Relaxed structures from a DFT study of CCHCCHCO adsorbed on Ru(0001)

They can include metastable forms and reference structures, such as a clean host or a free molecule. Learned potentials proposed many of the starting structures, and made any amorphous part.

A slab (C5H2ORu64), relaxed in rev-vdW-DF2 with the first 32 atoms held:
72
Lattice="10.8425 0 0 -5.4212 9.3898 0 0 0 22.5" pbc="T T F"
Ru 0 1.565 6
Ru 2.711 1.565 6
Ru 5.421 1.565 6
Ru 8.132 1.565 6
Ru -1.355 3.912 6
Ru 1.355 3.912 6
Ru 4.066 3.912 6
Ru 6.777 3.912 6
Ru -2.711 6.26 6
Ru 0 6.26 6
Ru 2.711 6.26 6
Ru 5.421 6.26 6
Ru -4.066 8.607 6
Ru -1.355 8.607 6
Ru 1.355 8.607 6
Ru 4.066 8.607 6
Ru 1.355 0.783 8.138
Ru 4.066 0.783 8.138
Ru 6.777 0.783 8.138
Ru 9.487 0.783 8.138
Ru 0 3.13 8.138
Ru 2.711 3.13 8.138
Ru 5.421 3.13 8.138
Ru 8.132 3.13 8.138
Ru -1.355 5.477 8.138
Ru 1.355 5.477 8.138
Ru 4.066 5.477 8.138
Ru 6.777 5.477 8.138
Ru -2.711 7.825 8.138
Ru 0 7.825 8.138
Ru 2.711 7.825 8.138
Ru 5.421 7.825 8.138
Ru -0.009 1.571 10.249
Ru 5.422 6.244 10.25
Ru 4.049 8.611 10.248
Ru 2.725 1.564 10.267
Ru 5.426 1.553 10.253
Ru 8.138 1.557 10.269
Ru -1.351 3.906 10.274
Ru 1.371 3.909 10.276
Ru 4.063 3.92 10.3
Ru 6.77 3.902 10.277
Ru -2.707 6.239 10.267
Ru 2.731 6.244 10.279
Ru 0.013 6.251 10.271
Ru -4.049 8.601 10.253
Ru -1.34 8.605 10.259
Ru 1.35 8.607 10.271
Ru 1.32 0.782 12.334
Ru 6.765 0.769 12.328
Ru 9.463 0.788 12.318
Ru -0.017 3.137 12.32
Ru 5.444 3.089 12.325
Ru 8.135 3.123 12.335
Ru -1.358 5.467 12.33
Ru 1.396 5.479 12.338
Ru -0.003 7.815 12.333
Ru 2.675 7.846 12.325
Ru 5.399 7.883 12.318
Ru 4.067 0.718 12.406
Ru 2.733 3.153 12.421
Ru 6.877 5.413 12.394
Ru -2.686 7.779 12.372
Ru 4.048 5.483 12.464
C 5.551 6.28 13.611
C 2.763 1.132 13.981
C -3.863 8.291 13.996
O 2.875 2.376 14.378
C 5.862 7.452 14.409
C 1.724 0.26 14.486
H 5.209 7.763 15.236
H 1.074 0.652 15.282

A slab (C5H2ORu64), relaxed in rev-vdW-DF2 with the first 32 atoms held:
72
Lattice="10.8425 0 0 -5.4212 9.3898 0 0 0 22.5" pbc="T T F"
Ru 0 1.565 6
Ru 2.711 1.565 6
Ru 5.421 1.565 6
Ru 8.132 1.565 6
Ru -1.355 3.912 6
Ru 1.355 3.912 6
Ru 4.066 3.912 6
Ru 6.777 3.912 6
Ru -2.711 6.26 6
Ru 0 6.26 6
Ru 2.711 6.26 6
Ru 5.421 6.26 6
Ru -4.066 8.607 6
Ru -1.355 8.607 6
Ru 1.355 8.607 6
Ru 4.066 8.607 6
Ru 1.355 0.783 8.138
Ru 4.066 0.783 8.138
Ru 6.777 0.783 8.138
Ru 9.487 0.783 8.138
Ru 0 3.13 8.138
Ru 2.711 3.13 8.138
Ru 5.421 3.13 8.138
Ru 8.132 3.13 8.138
Ru -1.355 5.477 8.138
Ru 1.355 5.477 8.138
Ru 4.066 5.477 8.138
Ru 6.777 5.477 8.138
Ru -2.711 7.825 8.138
Ru 0 7.825 8.138
Ru 2.711 7.825 8.138
Ru 5.421 7.825 8.138
Ru -1.336 3.9 10.236
Ru 1.361 3.895 10.237
Ru 4.067 3.905 10.231
Ru 1.37 8.631 10.235
Ru 0.008 1.555 10.279
Ru 2.712 1.559 10.281
Ru 5.43 1.567 10.267
Ru 8.138 1.569 10.271
Ru 6.785 3.918 10.273
Ru 0.009 6.246 10.252
Ru 2.715 6.244 10.265
Ru -2.701 6.264 10.293
Ru 5.418 6.267 10.278
Ru -4.048 8.613 10.272
Ru -1.366 8.613 10.278
Ru 4.084 8.614 10.272
Ru 1.378 0.808 12.339
Ru 4.064 0.847 12.338
Ru 6.777 0.835 12.317
Ru 9.488 0.837 12.331
Ru 0.011 3.151 12.321
Ru 2.702 3.169 12.323
Ru 5.406 3.16 12.317
Ru 8.151 3.159 12.329
Ru 6.77 5.442 12.338
Ru 0.028 7.919 12.336
Ru 2.706 7.87 12.331
Ru -1.412 5.453 12.412
Ru 1.354 5.486 12.388
Ru 4.057 5.497 12.409
Ru 5.447 7.832 12.388
Ru -2.646 7.814 12.467
C -1.169 6.916 13.714
C 1.297 6.741 14.025
C 3.833 6.813 14.007
C 0.011 7.291 14.449
O 4.952 7.355 14.404
C 2.554 7.281 14.502
H -0.037 8.02 15.27
H 2.572 8.048 15.29
